Relaxed structures from a DFT study of interstitial H near the interface of HfO2/SiO2 on Si0.75Ge0.25(001) strained to Si

They can include metastable forms and reference structures, such as a clean host or a free molecule. Learned potentials proposed many of the starting structures, and made any amorphous part.

A periodic cell (Ge22H5Hf33O130Si100, charge -1), relaxed in r2SCAN:
290
Lattice="10.8885 0 0 0 10.8885 0 1.0626 -0.3853 38.1647" pbc="T T T"
O 2.838 2.748 0.046
O 8.322 8.116 0.098
Si 4.039 3.848 0.228
Si 9.474 9.265 0.207
Si 1.585 1.743 0.334
Si 1.998 7.067 0.3
Si 4.064 9.391 0.291
Si 7.201 6.982 0.411
Si 7.485 1.795 0.496
Si 9.124 3.566 0.491
Si 0.239 8.135 1.511
Si 8.504 0.042 1.625
Ge 2.817 0.053 1.553
Si 5.658 2.757 1.623
Si 3.067 5.504 1.623
Ge 5.592 8.188 1.639
Ge 8.289 5.385 1.744
Ge 0.062 2.766 1.764
Si 4.273 1.367 2.965
Ge 1.555 4.23 2.992
Si 9.797 6.787 2.973
Si 1.516 9.514 2.986
Ge 7.016 9.633 2.986
Si 6.904 4.078 3.144
Si 4.339 6.786 3.097
Si 9.754 1.288 3.158
Si 5.59 0.033 4.408
Ge 2.901 2.744 4.362
Si 8.338 2.697 4.434
Si 0.194 5.506 4.442
Si 2.906 8.154 4.36
Ge 8.394 8.161 4.355
Si 5.64 5.46 4.525
Si 0.226 10.838 4.465
Si 4.31 9.451 5.743
Si 1.514 1.396 5.779
Si 6.968 1.363 5.775
Si 4.25 4.092 5.801
Si 9.722 4.094 5.785
Si 7.046 6.814 5.83
Si 1.55 6.853 5.773
Si 9.742 9.505 5.791
H 4.129 1.134 5.928
Si 3.199 0.263 6.922
Ge 8.358 0 7.143
Ge 5.639 2.745 7.179
Si 11.064 2.733 7.172
Ge 2.902 5.481 7.167
Si 8.435 5.494 7.177
Ge 0.238 8.207 7.208
Si 5.66 8.153 7.177
Ge 1.702 9.718 8.446
Si 9.73 1.361 8.549
Si 4.328 1.408 8.637
Si 1.538 4.1 8.552
Ge 7.022 4.152 8.555
Si 4.303 6.815 8.568
Si 9.756 6.832 8.59
Si 7 9.533 8.562
Si 11.065 -0.019 9.886
Si 2.943 2.797 9.923
Ge 2.937 8.213 9.926
Si 8.368 8.192 9.943
Si 5.693 0.028 9.955
Ge 8.359 2.706 9.961
Si 5.634 5.477 9.959
Si 11.1 5.459 9.95
Si 1.541 1.392 11.137
Si 9.709 4.119 11.289
Si 1.573 6.824 11.32
Si 6.988 6.842 11.294
Si 4.366 9.553 11.29
Si 9.707 9.559 11.346
Si 7.007 1.345 11.409
Si 4.308 4.12 11.369
Ge 2.957 0.108 12.51
Ge 11.061 2.665 12.555
Si 2.976 5.545 12.709
Ge 8.336 5.481 12.694
Si 11.097 8.186 12.68
Si 8.347 -0.02 12.806
Si 5.658 2.731 12.77
Ge 5.683 8.198 12.758
Ge 1.566 4.079 13.896
Si 1.644 9.599 13.885
Si 4.285 1.331 14.083
Si 9.771 1.326 14.078
Si 9.744 6.854 14.082
Si 6.986 4.106 14.161
Si 4.238 6.914 14.195
Ge 7.036 9.533 14.359
Si 2.64 2.502 15.237
Si 10.916 5.216 15.24
Si 0.548 0.183 15.309
Si 8.712 2.977 15.325
Si 5.844 5.759 15.45
Si 3.258 8.771 15.36
Si 5.051 10.42 15.411
Si 8.248 7.836 15.627
O 1.572 1.379 15.772
O 9.815 4.107 15.826
O 7.065 6.748 15.913
H 0.789 5.826 16.352
O 3.076 3.299 16.591
O 8.165 2.208 16.67
O 11.186 10.25 16.723
H 5.28 -0.038 16.823
O 2.473 8.645 16.84
O 5.123 5.396 16.877
O 8.897 8.075 17.134
Si 1.272 9.36 17.683
Si 2.597 3.377 18.127
O 6.469 3.541 18.101
Si 7.859 2.714 18.168
O 1.069 3.967 18.248
O 10.03 5.906 18.183
Si 5.309 4.652 18.283
Si 9.785 7.498 18.364
O 11.217 8.25 18.397
O 9.226 3.46 18.677
O 2.689 1.903 18.765
O 3.822 4.223 18.809
Si 10.504 4.482 18.812
O 1.956 10.258 18.851
O 7.468 1.484 19.122
O 5.937 5.586 19.458
Si 2.062 0.751 19.686
O 9.002 7.736 19.802
O 0.56 1.274 20.056
O 6.666 10.065 20.148
Si 7.532 0.541 20.414
O 10.731 4.724 20.39
O 9.124 0.243 20.623
O 2.919 0.563 21.043
Si 6.38 5.184 20.963
Si 10.389 1.026 21.221
O 7.824 4.529 21.244
Si 9.191 7.983 21.393
Hf 5.996 8.789 21.468
O 5.278 4.149 21.597
O 6.375 6.652 21.679
O 7.066 1.21 21.803
O 3.244 5.749 21.826
O 10.356 8.948 21.767
Hf 9.713 4.456 21.985
O 10.026 2.408 22.07
O 4.144 8.222 22.051
O 9.319 6.572 22.248
O 7.848 8.56 22.222
O 2.844 3.133 22.329
O 1.544 7.689 22.315
Si 3.882 4.356 22.35
O 11.051 0.275 22.501
Si 3.007 7.176 22.533
O 5.392 10.265 22.735
Hf 3.139 1.024 22.947
O 11.285 4.805 23.31
Hf 0.689 9.227 23.292
Hf 7.576 6.624 23.495
O 2.582 9.945 23.455
Hf 6.573 0.841 23.69
O 4.896 1.946 23.741
O 1.586 1.805 23.9
O 3.834 4.59 24.009
O 6.463 4.995 23.98
Hf 10.43 1.531 24.12
O 8.853 4.854 24.117
O 8.402 1.97 24.168
O 3.34 7.196 24.209
O 5.874 7.603 24.208
Hf 1.84 3.819 24.335
Hf 4.436 9.182 24.285
O 11.456 7.818 24.825
Hf 10.423 6.023 24.894
O 8.723 7.443 24.95
O 10.627 10.591 24.894
O 6.216 10.137 25.049
Hf 5.033 5.91 25.145
O 3.712 0.326 25.22
Hf 7.497 3.595 25.172
O 10.993 3.063 25.42
O 1.373 5.47 25.628
O 6.574 1.66 25.704
Hf 4.535 2.185 25.88
O 2.712 3 26.06
O 5.581 3.999 26.09
Hf 2.151 7.306 26.171
O 3.71 8.761 26.19
O 6.694 6.258 26.483
O 3.753 6.01 26.667
O 8.595 9.757 26.683
O 9.783 5.984 26.769
Hf 6.811 -0.256 26.915
Hf 8.291 7.574 26.944
O 1.449 0.762 27.004
O 1.275 9.107 27.029
Hf 10.515 10.406 26.95
O 7.99 3.745 27.064
Hf 3.013 10.461 27.065
O 9.917 1.439 27.191
Hf 0.933 2.701 27.318
O 4.687 0.876 27.511
O 6.483 8.806 27.713
Hf 6.504 4.902 28.051
O 1.944 6.895 28.231
O 9.965 7.934 28.179
O 7.26 1.121 28.348
O 10.383 3.901 28.357
Hf 8.871 2.482 28.537
O 2.233 3.779 28.475
O 4.898 3.657 28.611
Hf 3.373 5.458 28.654
O 8.015 6.161 28.706
Hf 9.948 5.84 28.912
O 5.218 6.375 29.004
O 2.763 9.713 29.028
O 10.612 10.321 29.031
Hf 0.826 8.498 29.139
Hf 5.592 1.868 29.364
O 0.916 1.854 29.498
Hf 5.754 8.316 29.546
O 7.293 3.457 29.56
O 5.406 10.477 29.82
O 3.719 1.497 30.045
O 11.065 6.919 30.266
O 9.274 1.869 30.428
Hf 2.346 2.957 30.357
O 2.897 5.096 30.536
O 7.371 8.189 30.519
Hf 10.892 0.476 30.743
Hf 3.602 10.354 30.681
O 9.528 4.657 30.885
O 4.391 8.459 31.039
O 0.903 9.346 31.044
O 5.837 2.497 31.391
Hf 7.919 3.232 31.556
O 1.936 0.842 31.75
O 1.04 3.672 31.803
Si 10.562 4.489 32.109
Si 7.699 8.384 32.09
O 3.486 3.363 32.223
O 7.059 4.917 32.22
O 9.16 7.819 32.346
Hf 11.153 7.854 32.307
O 9.868 0.079 32.427
O 2.38 7.196 32.41
O 7.454 9.932 32.459
Hf 2.5 5.168 32.62
Si 4.819 2.586 32.669
O 7.788 1.683 32.768
O 11.222 5.797 32.776
O 3.195 9.821 32.849
O 6.485 7.574 32.903
O 4.25 1.095 33.019
Si 8.394 0.228 33.075
Si 2.734 0.461 33.144
O 4.708 5.928 33.087
Hf 4.038 7.935 33.12
O 9.731 3.571 33.198
Si 6.359 5.921 33.243
O 5.425 3.305 33.998
O 11.173 8.714 34.084
O 1.905 0.765 34.455
O 2.431 5.175 34.574
O 8.246 0.046 34.694
O 7.166 5.823 34.653
Si 9.955 3.417 34.87
O 3.395 7.589 34.963
O 11.485 2.867 35.189
O 8.756 2.49 35.388
O 9.617 4.9 35.396
O 9.237 7.455 35.376
O 3.465 2.527 35.455
Si 5.094 2.778 35.531
Si 10.735 8.124 35.52
O 6.167 1.537 35.638
Si 1.934 1.946 35.584
Si 8.469 6.046 35.617
Si 2.42 6.426 35.602
Si 7.78 1.22 35.709
O 11.795 6.948 35.846
O 5.438 3.768 36.775
O 10.811 9.193 36.763
O 1.84 1.256 37.039
O 2.825 5.863 37.065
O 7.859 5.968 37.113
O 8.101 0.764 37.207
H 5.778 9.584 37.248
H 10.665 3.61 37.325
O 4.013 7.912 37.953

A periodic cell (Ge22H5Hf33O130Si100, charge -1), relaxed in r2SCAN:
290
Lattice="10.8885 0 0 0 10.8885 0 1.0626 -0.3853 38.1647" pbc="T T T"
O 2.843 2.772 0.046
O 8.311 8.14 0.098
Si 4.041 3.879 0.225
Si 9.478 9.274 0.207
Si 1.597 1.757 0.33
Si 1.993 7.065 0.312
Si 4.063 9.389 0.284
Si 7.206 6.989 0.407
Si 7.497 1.807 0.495
Si 9.139 3.576 0.491
Ge 2.812 0.055 1.54
Si 0.245 8.154 1.515
Si 8.514 0.055 1.632
Si 5.67 2.79 1.6
Ge 5.579 8.174 1.632
Ge 8.308 5.401 1.737
Si 3.073 5.52 1.654
Ge 0.072 2.767 1.766
Si 4.284 1.387 2.915
Ge 1.557 4.223 3.008
Si 9.811 6.8 2.974
Si 1.544 9.508 2.998
Ge 7.017 9.614 2.955
Si 6.914 4.097 3.13
Si 4.31 6.84 3.139
Si 9.762 1.302 3.17
Si 5.634 0.083 4.323
Ge 2.922 2.73 4.362
Si 8.351 2.73 4.429
Ge 8.387 8.159 4.357
Si 3.008 8.312 4.449
Si 0.222 5.537 4.451
Si 5.636 5.472 4.499
Si 0.247 10.839 4.455
Si 6.978 1.377 5.741
Si 1.608 6.904 5.731
Si 1.547 1.372 5.802
Si 4.25 4.109 5.783
Si 9.744 4.115 5.779
Si 7.037 6.796 5.825
Si 9.739 9.52 5.775
Si 4.494 9.76 5.992
H 5.445 10.667 6.98
Ge 8.345 -0.003 7.127
Ge 5.597 2.712 7.135
Si 2.89 0.079 7.199
Si 11.079 2.738 7.159
Ge 2.888 5.485 7.152
Si 8.408 5.461 7.173
Si 5.682 8.12 7.201
Ge 11.066 8.136 7.161
Si 9.725 1.359 8.523
Si 1.534 4.104 8.547
Ge 6.982 4.113 8.537
Si 4.271 1.375 8.581
Si 4.308 6.784 8.558
Si 9.716 6.799 8.599
Si 7 9.522 8.551
Ge 1.533 9.565 8.553
Si 5.675 0.019 9.912
Si 11.018 0 9.928
Ge 8.342 2.689 9.945
Si 2.946 2.805 9.907
Si 11.087 5.446 9.946
Ge 2.954 8.172 9.947
Si 8.363 8.192 9.947
Si 5.624 5.452 9.963
Si 1.547 1.4 11.132
Si 9.69 4.106 11.278
Si 1.554 6.805 11.327
Si 6.983 6.829 11.285
Si 4.365 9.561 11.283
Si 6.982 1.328 11.391
Si 4.298 4.11 11.377
Si 9.688 9.539 11.371
Ge 2.948 0.103 12.508
Ge 11.045 2.656 12.547
Si 2.966 5.534 12.713
Ge 8.326 5.47 12.691
Ge 5.672 8.186 12.746
Si 11.093 8.176 12.691
Si 8.321 -0.027 12.804
Si 5.651 2.718 12.767
Ge 1.551 4.068 13.892
Si 1.641 9.592 13.886
Si 4.278 1.321 14.084
Si 9.757 1.315 14.071
Si 9.735 6.841 14.083
Si 6.977 4.094 14.16
Si 4.228 6.908 14.193
Ge 7.021 9.518 14.355
Si 2.63 2.494 15.233
Si 10.907 5.205 15.24
Si 0.537 0.174 15.305
Si 8.703 2.967 15.324
Si 5.835 5.751 15.446
Si 3.253 8.764 15.363
Si 5.043 10.411 15.413
Si 8.24 7.826 15.626
O 1.558 1.372 15.765
O 9.807 4.096 15.826
O 7.056 6.739 15.909
H 0.783 5.814 16.351
O 3.065 3.292 16.587
O 8.161 2.196 16.669
O 11.176 10.243 16.72
H 5.28 -0.046 16.823
O 2.464 8.639 16.84
O 5.114 5.39 16.873
O 8.887 8.068 17.132
Si 1.263 9.355 17.682
Si 2.59 3.371 18.124
O 6.466 3.539 18.093
Si 7.854 2.709 18.167
O 1.063 3.962 18.246
O 10.023 5.901 18.18
Si 5.305 4.647 18.28
Si 9.776 7.493 18.363
O 11.207 8.246 18.396
O 9.221 3.455 18.675
O 2.682 1.897 18.761
O 3.818 4.215 18.805
Si 10.498 4.478 18.811
O 1.948 10.254 18.85
O 7.459 1.482 19.123
O 5.932 5.581 19.455
Si 2.057 0.747 19.686
O 8.995 7.732 19.801
O 11.444 1.271 20.056
O 6.661 10.063 20.149
Si 7.527 0.539 20.415
O 10.726 4.722 20.388
O 9.119 0.242 20.622
O 2.915 0.56 21.042
Si 6.378 5.183 20.961
Si 10.384 1.024 21.223
O 7.823 4.527 21.242
Si 9.19 7.982 21.391
Hf 5.993 8.788 21.471
O 5.278 4.149 21.596
O 6.375 6.652 21.676
O 7.062 1.209 21.804
O 3.243 5.748 21.826
O 10.357 8.945 21.762
Hf 9.711 4.455 21.986
O 4.141 8.222 22.048
O 10.024 2.407 22.07
O 9.317 6.572 22.247
O 7.848 8.561 22.222
O 2.844 3.132 22.328
O 1.542 7.687 22.317
Si 3.882 4.355 22.351
O 11.043 0.273 22.503
Si 3.006 7.175 22.533
O 5.388 10.266 22.737
Hf 3.139 1.023 22.946
O 11.284 4.804 23.308
Hf 0.686 9.226 23.292
Hf 7.575 6.624 23.495
O 2.58 9.944 23.455
Hf 6.571 0.84 23.692
O 4.895 1.947 23.742
O 1.585 1.804 23.898
O 3.833 4.59 24.009
O 6.462 4.996 23.979
Hf 10.429 1.53 24.123
O 8.852 4.854 24.116
O 8.402 1.969 24.167
O 3.34 7.196 24.209
O 5.873 7.604 24.205
Hf 1.839 3.818 24.334
Hf 4.434 9.183 24.287
O 11.455 7.819 24.825
Hf 10.422 6.023 24.894
O 8.723 7.443 24.949
O 10.628 10.59 24.896
Hf 5.033 5.911 25.145
O 6.216 10.137 25.051
O 3.712 0.325 25.219
Hf 7.495 3.595 25.172
O 10.993 3.063 25.42
O 1.373 5.47 25.627
O 6.573 1.661 25.704
Hf 4.535 2.186 25.88
O 2.711 3 26.059
O 5.58 3.999 26.089
Hf 2.151 7.305 26.172
O 3.71 8.761 26.191
O 6.694 6.26 26.482
O 3.753 6.011 26.667
O 8.595 9.759 26.683
O 9.784 5.986 26.768
Hf 6.81 -0.255 26.917
Hf 8.292 7.575 26.944
O 1.45 0.762 27.005
O 1.276 9.108 27.03
Hf 10.515 10.407 26.953
O 7.991 3.747 27.062
Hf 3.014 10.461 27.067
O 9.918 1.44 27.191
Hf 0.934 2.702 27.32
O 4.687 0.876 27.51
O 6.484 8.806 27.714
Hf 6.505 4.904 28.051
O 1.943 6.895 28.231
O 9.967 7.937 28.178
O 7.261 1.123 28.348
O 10.385 3.903 28.356
Hf 8.872 2.484 28.537
O 2.236 3.78 28.476
O 4.9 3.658 28.611
Hf 3.375 5.459 28.656
O 8.017 6.163 28.705
Hf 9.949 5.842 28.913
O 5.22 6.377 29.005
O 2.765 9.714 29.029
O 10.613 10.324 29.033
Hf 0.827 8.5 29.141
Hf 5.593 1.87 29.365
O 0.918 1.856 29.499
Hf 5.756 8.318 29.549
O 7.296 3.461 29.559
O 5.408 10.479 29.82
O 3.721 1.498 30.046
O 11.066 6.922 30.267
O 9.275 1.872 30.428
Hf 2.349 2.959 30.359
O 2.898 5.099 30.537
O 7.374 8.19 30.521
Hf 10.894 0.479 30.746
Hf 3.605 10.355 30.683
O 9.532 4.661 30.883
O 4.394 8.461 31.042
O 0.905 9.349 31.046
O 5.84 2.501 31.389
Hf 7.922 3.236 31.556
O 1.939 0.845 31.752
O 1.042 3.674 31.805
Si 10.565 4.493 32.108
Si 7.703 8.389 32.092
O 3.489 3.365 32.225
O 7.061 4.923 32.216
O 9.163 7.824 32.348
Hf 11.157 7.858 32.31
O 9.87 0.086 32.43
O 2.383 7.199 32.414
O 7.457 9.937 32.458
Hf 2.504 5.171 32.625
Si 4.823 2.59 32.669
O 7.789 1.688 32.767
O 11.225 5.8 32.776
O 6.488 7.579 32.905
O 3.199 9.824 32.851
O 4.255 1.098 33.018
Si 8.395 0.234 33.077
Si 2.738 0.464 33.145
O 4.712 5.932 33.088
Hf 4.041 7.938 33.127
O 9.732 3.576 33.195
Si 6.363 5.925 33.242
O 5.432 3.309 33.996
O 11.179 8.72 34.085
O 1.911 0.77 34.456
O 2.435 5.18 34.578
O 7.174 5.826 34.649
O 8.242 0.054 34.695
Si 9.961 3.423 34.868
O 3.402 7.589 34.97
O 11.491 2.874 35.182
O 8.763 2.496 35.387
O 9.626 4.907 35.393
O 9.244 7.461 35.375
O 3.471 2.536 35.45
Si 5.098 2.793 35.532
Si 10.741 8.131 35.522
Si 1.94 1.956 35.581
Si 8.477 6.051 35.614
Si 2.424 6.428 35.611
Si 7.786 1.228 35.713
O 6.174 1.554 35.651
O 11.8 6.955 35.85
O 5.432 3.796 36.767
O 10.814 9.201 36.762
O 1.846 1.272 37.038
O 2.823 5.86 37.075
O 7.868 5.971 37.11
O 8.119 0.768 37.208
H 5.774 9.573 37.234
H 10.681 3.613 37.323
O 4.013 7.905 37.958

A periodic cell (Ge22H5Hf33O130Si100, charge -1), relaxed in r2SCAN:
290
Lattice="10.8885 0 0 0 10.8885 0 1.0626 -0.3853 38.1647" pbc="T T T"
O 2.839 2.764 0.029
O 8.341 8.103 0.081
Si 4.036 3.871 0.216
Si 9.464 9.278 0.213
Si 1.586 1.758 0.318
Si 1.994 7.062 0.306
Si 4.08 9.373 0.28
Si 7.197 7 0.418
Si 7.504 1.788 0.494
Si 9.134 3.568 0.488
Ge 2.812 0.05 1.504
Si 0.238 8.146 1.509
Si 5.671 2.779 1.579
Si 3.057 5.503 1.641
Si 8.472 0.02 1.656
Ge 8.292 5.391 1.734
Ge 5.62 8.231 1.666
Ge 0.07 2.768 1.763
Si 4.26 1.394 2.874
Ge 1.542 4.229 3.009
Si 9.793 6.797 2.968
Si 1.529 9.521 2.973
Si 9.769 1.278 3.147
Si 6.912 4.075 3.131
Si 4.351 6.8 3.088
Ge 6.926 9.731 3.097
Ge 2.923 2.732 4.34
Ge 8.372 8.185 4.32
Si 8.361 2.697 4.414
Si 0.185 5.511 4.435
Si 2.915 8.164 4.36
Si 5.65 5.463 4.509
Si 0.254 10.839 4.464
Si 5.381 0.241 4.59
H 4.372 1.146 5.514
Si 1.594 1.357 5.791
Si 7.029 1.376 5.789
Si 4.266 4.084 5.776
Si 9.736 4.083 5.776
Si 1.563 6.839 5.755
Si 7.062 6.813 5.81
Si 4.273 9.455 5.802
Si 9.749 9.493 5.763
Si 2.99 0.034 7.135
Ge 8.388 -0.019 7.138
Si 0.211 2.715 7.151
Ge 5.641 2.725 7.152
Ge 2.914 5.465 7.151
Si 8.418 5.463 7.169
Si 5.672 8.14 7.172
Ge 0.199 8.151 7.174
Si 9.746 1.358 8.534
Si 1.548 4.089 8.54
Ge 1.584 9.588 8.541
Si 4.308 1.362 8.569
Ge 7.002 4.13 8.556
Si 4.317 6.795 8.555
Si 9.736 6.794 8.59
Si 7.013 9.52 8.551
Si 5.694 0.017 9.925
Si 11.041 -0.009 9.922
Ge 8.362 2.693 9.948
Si 2.957 2.774 9.893
Si 11.102 5.436 9.943
Ge 2.96 8.168 9.949
Si 8.366 8.174 9.94
Si 5.635 5.462 9.964
Si 1.56 1.386 11.137
Si 9.709 4.102 11.283
Si 1.567 6.795 11.325
Si 6.989 6.827 11.295
Si 4.376 9.55 11.283
Si 7.005 1.33 11.393
Si 4.311 4.095 11.36
Si 9.696 9.533 11.357
Ge 2.964 0.094 12.512
Ge 11.064 2.652 12.55
Si 2.979 5.519 12.705
Ge 8.339 5.465 12.692
Si 11.099 8.168 12.683
Si 8.338 -0.033 12.803
Si 5.663 2.714 12.764
Ge 5.685 8.187 12.754
Ge 1.566 4.062 13.897
Si 1.648 9.583 13.882
Si 4.291 1.316 14.085
Si 9.772 1.31 14.07
Si 9.746 6.837 14.083
Si 6.988 4.09 14.16
Si 4.239 6.898 14.188
Ge 7.035 9.517 14.358
Si 2.643 2.487 15.236
Si 10.918 5.2 15.241
Si 0.548 0.166 15.303
Si 8.714 2.96 15.324
Si 5.843 5.745 15.446
Si 3.259 8.754 15.36
Si 5.053 10.404 15.413
Si 8.25 7.821 15.626
O 1.573 1.361 15.763
O 9.818 4.09 15.822
O 7.064 6.735 15.907
H 0.791 5.81 16.353
O 3.073 3.285 16.59
O 8.171 2.19 16.669
O 11.185 10.235 16.717
H 5.282 -0.055 16.825
O 2.473 8.634 16.838
O 5.118 5.389 16.872
O 8.896 8.063 17.131
Si 1.272 9.349 17.682
Si 2.597 3.366 18.127
O 6.476 3.54 18.083
Si 7.861 2.705 18.165
O 1.071 3.96 18.247
O 10.029 5.896 18.179
Si 5.311 4.644 18.279
Si 9.784 7.488 18.364
O 11.216 8.239 18.394
O 9.228 3.45 18.673
O 2.685 1.891 18.763
O 3.826 4.209 18.804
Si 10.504 4.474 18.813
O 1.953 10.25 18.848
O 7.458 1.482 19.123
O 5.937 5.577 19.453
Si 2.058 0.742 19.688
O 9 7.73 19.799
O 11.444 1.265 20.055
O 6.659 10.062 20.149
Si 7.525 0.538 20.415
O 10.729 4.719 20.389
O 9.118 0.242 20.62
O 2.914 0.556 21.044
Si 6.378 5.181 20.962
Si 10.383 1.022 21.222
O 7.823 4.525 21.241
Si 9.19 7.982 21.39
Hf 5.991 8.788 21.473
O 5.276 4.149 21.596
O 6.375 6.651 21.673
O 7.06 1.208 21.804
O 3.241 5.748 21.824
O 10.356 8.946 21.76
Hf 9.71 4.454 21.987
O 4.138 8.221 22.042
O 10.023 2.407 22.067
O 9.317 6.571 22.245
O 7.848 8.56 22.219
O 2.842 3.131 22.327
Si 3.879 4.355 22.35
O 1.539 7.686 22.316
O 11.042 0.272 22.503
Si 3.004 7.175 22.531
O 5.385 10.266 22.737
Hf 3.136 1.023 22.949
O 11.282 4.804 23.308
Hf 0.684 9.225 23.291
Hf 7.574 6.625 23.493
O 2.577 9.943 23.455
Hf 6.569 0.841 23.693
O 4.893 1.948 23.742
O 1.582 1.804 23.898
O 3.83 4.59 24.008
O 6.46 4.998 23.977
Hf 10.426 1.53 24.123
O 8.85 4.855 24.114
O 8.399 1.97 24.166
O 3.338 7.197 24.206
O 5.87 7.606 24.2
Hf 1.836 3.819 24.335
Hf 4.43 9.184 24.288
O 11.452 7.819 24.825
Hf 10.419 6.023 24.895
O 8.72 7.444 24.948
O 10.624 10.59 24.896
Hf 5.03 5.913 25.142
O 6.211 10.139 25.052
O 3.707 0.327 25.217
Hf 7.492 3.596 25.171
O 10.99 3.063 25.419
O 1.37 5.471 25.627
O 6.57 1.662 25.704
Hf 4.532 2.187 25.88
O 2.708 3.001 26.059
O 5.577 4.001 26.086
Hf 2.147 7.307 26.172
O 3.706 8.763 26.191
O 6.689 6.263 26.479
O 3.75 6.012 26.665
O 8.59 9.761 26.682
O 9.78 5.987 26.768
Hf 6.806 -0.253 26.918
Hf 8.287 7.577 26.944
O 1.445 0.764 27.003
O 1.272 9.11 27.029
Hf 10.51 10.408 26.952
O 7.986 3.75 27.061
Hf 3.008 10.463 27.066
O 9.912 1.441 27.19
Hf 0.929 2.703 27.321
O 4.683 0.877 27.508
O 6.479 8.808 27.714
Hf 6.5 4.907 28.049
O 1.941 6.897 28.23
O 9.962 7.939 28.177
O 7.256 1.126 28.348
O 10.379 3.906 28.355
Hf 8.867 2.487 28.537
O 2.23 3.782 28.475
O 4.895 3.661 28.606
Hf 3.37 5.46 28.654
O 8.012 6.167 28.702
Hf 9.944 5.845 28.913
O 5.215 6.379 29.003
O 2.759 9.717 29.028
O 10.608 10.325 29.031
Hf 0.822 8.502 29.141
Hf 5.587 1.874 29.364
O 0.911 1.858 29.495
Hf 5.748 8.32 29.548
O 7.29 3.465 29.557
O 5.403 10.483 29.819
O 3.715 1.503 30.042
O 11.061 6.924 30.265
O 9.27 1.877 30.426
Hf 2.34 2.961 30.359
O 2.893 5.099 30.535
O 7.365 8.189 30.52
Hf 10.886 0.481 30.744
Hf 3.6 10.36 30.682
O 9.524 4.666 30.881
O 4.387 8.465 31.042
O 0.896 9.352 31.045
O 5.831 2.507 31.386
Hf 7.914 3.243 31.556
O 1.931 0.85 31.746
O 1.032 3.679 31.803
Si 10.556 4.499 32.107
Si 7.694 8.391 32.09
O 3.479 3.367 32.225
O 7.052 4.928 32.218
O 9.155 7.828 32.346
Hf 11.148 7.864 32.314
O 9.862 0.088 32.427
O 2.375 7.203 32.411
O 7.449 9.941 32.451
Hf 2.495 5.175 32.623
Si 4.814 2.592 32.666
O 7.781 1.692 32.761
O 11.217 5.805 32.775
O 3.187 9.828 32.849
O 6.48 7.583 32.906
O 4.247 1.099 33.01
Si 8.386 0.237 33.072
Si 2.728 0.469 33.141
O 4.703 5.936 33.088
Hf 4.031 7.942 33.127
O 9.719 3.588 33.196
Si 6.354 5.93 33.245
O 5.428 3.308 33.992
O 11.166 8.723 34.088
O 1.898 0.78 34.448
O 2.424 5.184 34.574
O 8.231 0.056 34.689
O 7.159 5.83 34.654
Si 9.947 3.431 34.87
O 3.388 7.593 34.968
O 11.48 2.885 35.175
O 3.463 2.54 35.441
O 8.753 2.496 35.384
O 9.605 4.91 35.403
O 9.229 7.465 35.375
Si 5.091 2.794 35.528
Si 10.726 8.135 35.527
Si 1.929 1.965 35.573
Si 8.459 6.059 35.625
Si 2.41 6.431 35.608
Si 7.779 1.227 35.713
O 6.167 1.556 35.655
O 11.786 6.957 35.847
O 5.422 3.8 36.761
O 10.806 9.206 36.766
O 1.831 1.282 37.029
O 2.81 5.86 37.07
O 7.844 5.987 37.118
O 8.121 0.759 37.203
H 5.787 9.556 37.228
H 10.681 3.609 37.323
O 4.033 7.884 37.954
